Relaxed crystal structures

SbI2Cl (P-1), relaxed in r2SCAN+rVV10:
{"group": "P-1", "cell": {"a": 7.904, "b": 8.074, "c": 7.576, "alpha": 55.61, "beta": 55.16, "gamma": 56.85}, "sites": [["Sb", "2i", 0.1871, 0.1782, 0.1657], ["Cl", "2i", 0.4676, 0.0324, 0.7616], ["I", "2i", 0.7183, 0.4299, 0.1083], ["I", "2i", 0.0418, 0.7645, 0.4072]]}

SbICl2 (P-1), relaxed in r2SCAN+rVV10:
{"group": "P-1", "cell": {"a": 6.379, "b": 7.721, "c": 8.696, "alpha": 52.44, "beta": 56.17, "gamma": 63.66}, "sites": [["Sb", "2i", 0.166, 0.1757, 0.1711], ["I", "2i", 0.371, 0.0601, 0.7824], ["Cl", "2i", 0.6598, 0.4892, 0.1237], ["Cl", "2i", -0.0266, 0.7137, 0.5729]]}

SbI2Cl (Pnma), relaxed in r2SCAN+rVV10:
{"group": "Pnma", "cell": {"a": 8.8, "b": 10.201, "c": 6.825}, "sites": [["Sb", "4c", 0.982, 0.25, 0.0363], ["Cl", "4c", 0.1405, 0.25, 0.7527], ["I", "8d", 0.1381, 0.0543, 0.2346]]}

SbI2F (P-1), relaxed in r2SCAN+rVV10:
{"group": "P-1", "cell": {"a": 7.404, "b": 8.493, "c": 8.242, "alpha": 50.68, "beta": 45.07, "gamma": 55.2}, "sites": [["Sb", "2i", 0.1896, 0.1614, -0.0145], ["F", "2i", 0.6775, -0.0846, 0.8283], ["I", "2i", 0.6869, 0.377, 0.2584], ["I", "2i", 0.0235, 0.7846, 0.3198]]}

KSbN2 (I-42d), relaxed in r2SCAN+rVV10:
{"group": "I-42d", "cell": {"a": 5.992, "c": 7.735}, "sites": [["Sb", "4a", 0, 0, 0], ["K", "4b", 0, 0, 0.5], ["N", "8d", 0.1469, 0.25, 0.125]]}

SbI2Cl (P-1), relaxed in r2SCAN+rVV10:
{"group": "P-1", "cell": {"a": 7.026, "b": 8.167, "c": 9.49, "alpha": 47.54, "beta": 51.6, "gamma": 58.97}, "sites": [["Sb", "2i", 0.1834, 0.1866, 0.1569], ["I", "2i", 0.3491, 0.0337, 0.8413], ["Cl", "2i", 0.6761, 0.4493, 0.1526], ["I", "2i", -0.026, 0.7026, 0.554]]}

SbI2Cl (P-1), relaxed in r2SCANh:
{"group": "P-1", "cell": {"a": 7.084, "b": 8.427, "c": 9.781, "alpha": 50, "beta": 52.78, "gamma": 59.45}, "sites": [["Sb", "2i", 0.1866, 0.1886, 0.1633], ["I", "2i", 0.3596, 0.0305, 0.8367], ["Cl", "2i", 0.6793, 0.4851, 0.1164], ["I", "2i", -0.0217, 0.7045, 0.5593]]}

SbI2Cl (P21), relaxed in r2SCAN+rVV10:
{"group": "P2_1", "cell": {"a": 7.297, "b": 4.416, "c": 9.566, "beta": 90.58}, "sites": [["Sb", "2a", 0.8573, 0.33, 0.1525], ["Cl", "2a", 0.7004, 0.7197, 0.0123], ["I", "2a", 0.0783, 0.7313, 0.3079], ["I", "2a", 0.5846, 0.2651, 0.3421]]}

SbI2Cl (P1), relaxed in r2SCAN+rVV10:
{"group": "P1", "cell": {"a": 7.997, "b": 8.142, "c": 7.666, "alpha": 54.41, "beta": 56.21, "gamma": 54.11}, "sites": [["Sb", "1a", 0.18, 0.18, 0.174], ["Sb", "1a", 0.8233, 0.8255, 0.8316], ["Cl", "1a", 0.4807, 0.0684, 0.7424], ["I", "1a", 0.5768, 0.9284, 0.2809], ["I", "1a", 0.7228, 0.4456, 0.0684], ["Cl", "1a", 0.2325, 0.5331, 0.9615], ["I", "1a", 0.0865, 0.7473, 0.4132], ["I", "1a", 0.9425, 0.2479, 0.5855]]}
